Relaxed structures from a DFT study of the etch step (*O)3Si(CH3) + HF(g) + NH3(g) → (*O)3SiF + CH4(g) + NH3(g) (HF replacing CH3, with NH3 as the proton's relay) on amorphous SiO2 with 4.1 Si-CH3 per nm²

They can include metastable forms, forms that only their symmetry keeps from distorting, and reference structures, such as a clean host or a free molecule. Many lattices were held, and may come from another functional. Learned potentials proposed many of the starting structures, and made any amorphous part.

A slab (5 C, 1 F, 21 H, 54 O and 29 Si atoms), relaxed in r2SCAN+rVV10 with the first 34 atoms held:
110
Lattice="12.0481 0 0 -0.1842 12.0409 0 0 0 27.5" pbc="T T F"
H 6.495 8.504 6
H 1.397 2.37 6.221
H 5.891 4.253 6.189
H 11.44 11.547 6.235
O 0.269 11.591 6.618
O 0.771 2.226 6.933
O 8.161 3.645 7.092
H 10.633 4.226 7.212
Si 6.606 3.958 7.436
Si 6.571 8.685 7.449
Si 0.771 0.764 7.654
O 7.192 10.182 7.743
H 2.94 4.14 7.884
Si 9.444 3.98 8.027
O 5.941 2.668 8.148
O 7.549 7.546 8.092
O 5.076 8.57 8.086
O 2.237 0.405 8.21
O 6.488 5.182 8.481
O 9.145 0.083 8.704
O 11.695 0.874 8.784
O 9.067 5.368 8.81
O 3.884 10.753 8.875
O 9.703 2.679 8.951
Si 7.654 6.183 8.968
Si 7.948 10.878 9
Si 3.326 0.06 9.347
Si 10.2 1.178 9.301
Si 4.285 9.267 9.312
O 8.806 9.659 9.647
O 2.968 8.441 9.835
O 6.863 11.426 10.101
O 5.329 9.28 10.562
O 2.308 11.819 10.685
Si 3.003 4.308 9.334
O 2.995 5.902 9.482
O 4.469 1.165 9.66
Si 5.355 2.518 9.661
O 4.373 3.749 9.988
O 1.788 3.627 10.168
O 7.332 6.449 10.53
Si 2.847 7.032 10.598
O 6.526 2.618 10.794
O 10.348 1.088 10.899
Si 9.215 9.478 11.206
O 1.417 6.816 11.336
O 10.694 10.044 11.439
O 11.718 3.286 11.572
O 4.139 7.037 11.594
Si 1.289 3.345 11.686
O 9.045 7.966 11.716
Si 7.109 11.46 11.713
O 9.033 3.149 11.803
Si 10.458 2.341 11.924
Si 4.986 8.4 11.921
O 7.964 0.838 12.036
Si 7.595 2.401 11.987
Si 7.707 7.077 11.971
Si 2.022 0.322 12.129
O 8.185 10.339 12.097
O 1.974 1.956 12.216
O 0.333 11.86 12.345
O 6.428 7.956 12.513
O 1.667 4.599 12.681
Si 11.461 10.607 12.742
Si 1.17 6.158 12.807
O 5.895 11.289 12.769
O 4.001 9.268 12.866
O 8.059 5.982 13.082
O 0.346 9.365 13.186
O 2.785 11.667 13.248
O 10.757 1.779 13.396
O 11.72 6.2 13.441
O 7.055 2.7 13.497
O 1.957 7.205 13.794
Si 3.385 10.32 13.941
O 10.418 11.194 13.857
H 8.941 3.46 14.198
H 10.444 4.285 14.264
Si 1.166 8.551 14.323
Si 5.995 11.221 14.433
Si 10.357 0.657 14.494
Si 8.568 5.814 14.638
H 7.062 9.076 14.723
H 8.302 10.324 14.7
O 8.789 0.973 14.836
Si 7.393 1.794 14.822
C 9.473 4.212 14.755
O 2.274 9.581 14.866
O 6.246 0.698 15.002
Si 11.318 6.645 15.003
O 9.723 6.944 15.001
O 4.553 10.715 14.959
C 7.299 10.091 15.052
O 0.055 8.043 15.377
H 6.333 5.307 15.488
H 6.707 7.024 15.697
H 0.397 0.687 15.761
H 9.615 3.877 15.782
H -0.047 4.392 15.841
C 7.121 6.014 15.76
C 11.385 0.817 16.003
F 7.322 2.763 16.063
H 7.291 10.107 16.146
C 11.946 5.408 16.231
H 11.259 1.796 16.471
H 0.903 5.711 16.535
H 11.119 0.051 16.737
H 7.398 5.824 16.801
H 11.325 5.392 17.132

A slab (5 C, 1 F, 21 H, 54 O and 29 Si atoms), relaxed in r2SCAN+rVV10 with the first 34 atoms held:
110
Lattice="12.0481 0 0 -0.1842 12.0409 0 0 0 27.5" pbc="T T F"
H 6.495 8.504 6
H 1.397 2.37 6.221
H 5.891 4.253 6.189
H 11.44 11.547 6.235
O 0.269 11.591 6.618
O 0.771 2.226 6.933
O 8.161 3.645 7.092
H 10.633 4.226 7.212
Si 6.606 3.958 7.436
Si 6.571 8.685 7.449
Si 0.771 0.764 7.654
O 7.192 10.182 7.743
H 2.94 4.14 7.884
Si 9.444 3.98 8.027
O 5.941 2.668 8.148
O 7.549 7.546 8.092
O 5.076 8.57 8.086
O 2.237 0.405 8.21
O 6.488 5.182 8.481
O 9.145 0.083 8.704
O 11.695 0.874 8.784
O 9.067 5.368 8.81
O 3.884 10.753 8.875
O 9.703 2.679 8.951
Si 7.654 6.183 8.968
Si 7.948 10.878 9
Si 3.326 0.06 9.347
Si 10.2 1.178 9.301
Si 4.285 9.267 9.312
O 8.806 9.659 9.647
O 2.968 8.441 9.835
O 6.863 11.426 10.101
O 5.329 9.28 10.562
O 2.308 11.819 10.685
Si 3.003 4.309 9.334
O 2.994 5.902 9.483
O 4.468 1.165 9.66
Si 5.355 2.518 9.662
O 4.374 3.75 9.988
O 1.789 3.627 10.168
O 7.331 6.448 10.53
Si 2.846 7.033 10.599
O 6.525 2.618 10.795
O 10.348 1.089 10.899
Si 9.214 9.477 11.207
O 1.416 6.815 11.338
O 10.692 10.043 11.441
O 11.718 3.287 11.571
O 4.138 7.038 11.594
Si 1.289 3.345 11.686
O 9.043 7.965 11.717
Si 7.109 11.46 11.713
O 9.033 3.15 11.803
Si 10.458 2.341 11.923
Si 4.986 8.4 11.921
O 7.965 0.837 12.036
Si 7.595 2.4 11.988
Si 7.706 7.076 11.971
Si 2.021 0.322 12.128
O 8.184 10.339 12.098
O 1.973 1.956 12.217
O 0.333 11.859 12.342
O 6.426 7.955 12.513
O 1.667 4.598 12.682
Si 11.461 10.606 12.742
Si 1.171 6.157 12.81
O 5.894 11.29 12.769
O 4.001 9.269 12.866
O 8.055 5.98 13.082
O 0.347 9.364 13.185
O 2.784 11.668 13.248
O 10.758 1.78 13.396
O 11.723 6.196 13.448
O 7.057 2.7 13.498
O 1.958 7.205 13.796
Si 3.385 10.321 13.94
O 10.42 11.195 13.859
H 8.944 3.46 14.205
H 10.448 4.286 14.269
Si 1.167 8.552 14.324
Si 5.994 11.221 14.433
Si 10.36 0.658 14.495
Si 8.568 5.815 14.637
H 7.063 9.075 14.71
H 8.3 10.325 14.702
O 8.793 0.974 14.837
Si 7.395 1.793 14.823
C 9.476 4.215 14.758
O 2.274 9.581 14.866
O 6.249 0.697 15.002
Si 11.315 6.648 15.006
O 9.721 6.949 14.996
C 7.296 10.088 15.049
O 4.552 10.717 14.958
O 0.055 8.045 15.378
H 6.342 5.29 15.501
H 6.697 7.013 15.694
H 0.406 0.707 15.75
H 9.617 3.884 15.788
C 7.123 6.009 15.764
H -0.066 4.397 15.869
C 11.394 0.822 16
F 7.322 2.762 16.064
H 7.285 10.094 16.143
C 11.929 5.418 16.248
H 11.259 1.798 16.473
H 0.886 5.718 16.557
H 11.142 0.051 16.732
H 7.406 5.831 16.805
H 11.302 5.415 17.144

A slab (5 C, 1 F, 21 H, 54 O and 29 Si atoms), relaxed in r2SCAN+rVV10 with the first 34 atoms held:
110
Lattice="12.0481 0 0 -0.1842 12.0409 0 0 0 27.5" pbc="T T F"
H 6.495 8.504 6
H 1.397 2.37 6.221
H 5.891 4.253 6.189
H 11.44 11.547 6.235
O 0.269 11.591 6.618
O 0.771 2.226 6.933
O 8.161 3.645 7.092
H 10.633 4.226 7.212
Si 6.606 3.958 7.436
Si 6.571 8.685 7.449
Si 0.771 0.764 7.654
O 7.192 10.182 7.743
H 2.94 4.14 7.884
Si 9.444 3.98 8.027
O 5.941 2.668 8.148
O 7.549 7.546 8.092
O 5.076 8.57 8.086
O 2.237 0.405 8.21
O 6.488 5.182 8.481
O 9.145 0.083 8.704
O 11.695 0.874 8.784
O 9.067 5.368 8.81
O 3.884 10.753 8.875
O 9.703 2.679 8.951
Si 7.654 6.183 8.968
Si 7.948 10.878 9
Si 3.326 0.06 9.347
Si 10.2 1.178 9.301
Si 4.285 9.267 9.312
O 8.806 9.659 9.647
O 2.968 8.441 9.835
O 6.863 11.426 10.101
O 5.329 9.28 10.562
O 2.308 11.819 10.685
Si 3.003 4.308 9.334
O 2.996 5.902 9.481
O 4.469 1.165 9.66
Si 5.354 2.518 9.661
O 4.372 3.748 9.988
O 1.787 3.628 10.168
O 7.332 6.449 10.53
Si 2.847 7.032 10.598
O 6.527 2.619 10.792
O 10.348 1.089 10.899
Si 9.214 9.479 11.207
O 1.417 6.815 11.336
O 10.691 10.048 11.443
O 11.719 3.285 11.574
O 4.139 7.037 11.594
Si 1.29 3.344 11.687
O 9.044 7.966 11.717
Si 7.108 11.46 11.713
O 9.033 3.149 11.805
Si 10.458 2.34 11.925
Si 4.986 8.399 11.92
O 7.963 0.838 12.035
Si 7.594 2.401 11.986
Si 7.706 7.077 11.97
Si 2.023 0.321 12.129
O 8.183 10.339 12.099
O 1.976 1.956 12.216
O 0.333 11.861 12.345
O 6.427 7.956 12.513
O 1.668 4.598 12.682
Si 11.46 10.609 12.745
Si 1.171 6.156 12.808
O 5.894 11.289 12.77
O 4 9.268 12.865
O 8.054 5.98 13.081
O 0.346 9.366 13.185
O 2.786 11.666 13.247
O 10.757 1.779 13.398
O 11.721 6.196 13.442
O 7.05 2.701 13.494
O 1.956 7.206 13.793
Si 3.385 10.319 13.94
O 10.422 11.197 13.864
H 8.937 3.458 14.205
H 10.443 4.282 14.262
Si 1.165 8.551 14.323
Si 5.993 11.22 14.435
Si 10.351 0.66 14.498
Si 8.567 5.814 14.636
H 7.081 9.082 14.69
H 8.305 10.344 14.733
O 8.781 0.972 14.827
Si 7.386 1.794 14.819
C 9.473 4.213 14.755
O 2.273 9.58 14.866
O 6.239 0.699 15.002
Si 11.314 6.646 15.001
O 9.72 6.947 14.993
O 4.553 10.71 14.959
C 7.297 10.09 15.054
O 0.053 8.043 15.375
H 6.34 5.294 15.501
H 6.702 7.015 15.699
H 0.373 0.714 15.796
H 9.617 3.883 15.785
C 7.124 6.009 15.765
H 11.968 4.392 15.868
C 11.357 0.832 16.021
F 7.318 2.763 16.061
H 7.261 10.074 16.147
C 11.931 5.415 16.24
H 11.211 1.811 16.485
H 0.895 5.707 16.534
H 11.086 0.065 16.752
H 7.409 5.827 16.805
H 11.315 5.426 17.144

A slab (5 C, 1 F, 21 H, 54 O and 29 Si atoms), relaxed in r2SCAN+rVV10 with the first 34 atoms held:
110
Lattice="12.0481 0 0 -0.1842 12.0409 0 0 0 27.5" pbc="T T F"
H 6.495 8.504 6
H 1.397 2.37 6.221
H 5.891 4.253 6.189
H 11.44 11.547 6.235
O 0.269 11.591 6.618
O 0.771 2.226 6.933
O 8.161 3.645 7.092
H 10.633 4.226 7.212
Si 6.606 3.958 7.436
Si 6.571 8.685 7.449
Si 0.771 0.764 7.654
O 7.192 10.182 7.743
H 2.94 4.14 7.884
Si 9.444 3.98 8.027
O 5.941 2.668 8.148
O 7.549 7.546 8.092
O 5.076 8.57 8.086
O 2.237 0.405 8.21
O 6.488 5.182 8.481
O 9.145 0.083 8.704
O 11.695 0.874 8.784
O 9.067 5.368 8.81
O 3.884 10.753 8.875
O 9.703 2.679 8.951
Si 7.654 6.183 8.968
Si 7.948 10.878 9
Si 3.326 0.06 9.347
Si 10.2 1.178 9.301
Si 4.285 9.267 9.312
O 8.806 9.659 9.647
O 2.968 8.441 9.835
O 6.863 11.426 10.101
O 5.329 9.28 10.562
O 2.308 11.819 10.685
Si 3.002 4.309 9.335
O 2.995 5.902 9.482
O 4.469 1.164 9.659
Si 5.354 2.518 9.66
O 4.371 3.748 9.989
O 1.787 3.628 10.168
O 7.334 6.45 10.53
Si 2.847 7.033 10.598
O 6.527 2.621 10.789
O 10.348 1.09 10.9
Si 9.214 9.481 11.208
O 1.416 6.817 11.337
O 10.691 10.052 11.444
O 11.719 3.285 11.577
O 4.139 7.037 11.594
Si 1.291 3.345 11.688
O 9.046 7.969 11.718
Si 7.107 11.462 11.713
O 9.033 3.151 11.804
Si 10.457 2.341 11.926
Si 4.986 8.399 11.921
O 7.962 0.841 12.034
Si 7.594 2.404 11.984
Si 7.708 7.079 11.971
Si 2.024 0.322 12.129
O 8.182 10.341 12.098
O 1.977 1.957 12.216
O 0.334 11.863 12.348
O 6.428 7.957 12.513
O 1.669 4.599 12.682
Si 11.459 10.613 12.747
Si 1.171 6.157 12.808
O 5.892 11.293 12.768
O 4.001 9.268 12.866
O 8.059 5.983 13.082
O 0.343 9.368 13.189
O 2.788 11.666 13.246
O 10.752 1.78 13.4
O 11.722 6.196 13.445
O 7.047 2.707 13.49
O 1.956 7.208 13.792
Si 3.385 10.319 13.94
O 10.42 11.2 13.866
H 8.932 3.462 14.208
H 10.44 4.281 14.269
Si 1.165 8.553 14.324
Si 5.99 11.229 14.433
Si 10.343 0.662 14.498
Si 8.568 5.818 14.638
H 7.059 9.089 14.726
H 8.298 10.335 14.692
O 8.771 0.973 14.821
Si 7.379 1.8 14.816
C 9.469 4.214 14.76
O 2.273 9.582 14.866
O 6.229 0.708 14.997
Si 11.318 6.645 15.005
O 9.724 6.947 14.998
O 4.553 10.711 14.959
C 7.298 10.105 15.051
O 0.056 8.043 15.379
H 6.337 5.306 15.502
H 6.7 7.027 15.686
H 0.352 0.689 15.815
H 9.609 3.883 15.79
C 7.122 6.022 15.762
H 11.974 4.39 15.867
C 11.337 0.835 16.029
F 7.313 2.768 16.058
H 7.297 10.122 16.145
C 11.939 5.413 16.241
H 11.211 1.824 16.477
H 0.904 5.704 16.531
H 11.042 0.086 16.768
H 7.403 5.849 16.804
H 11.327 5.423 17.148
